Relaxed crystal structures

AgCuZnSnSe4 (I-4), relaxed in HSE06:
{"group": "I-4", "cell": {"a": 5.859, "c": 11.643}, "sites": [["Ag", "2a", 0, 0, 0], ["Cu", "2c", 0, 0.5, 0.25], ["Zn", "2b", 0, 0, 0.5], ["Sn", "2d", 0, 0.5, 0.75], ["Se", "8g", 0.2306, 0.2446, 0.372]]}
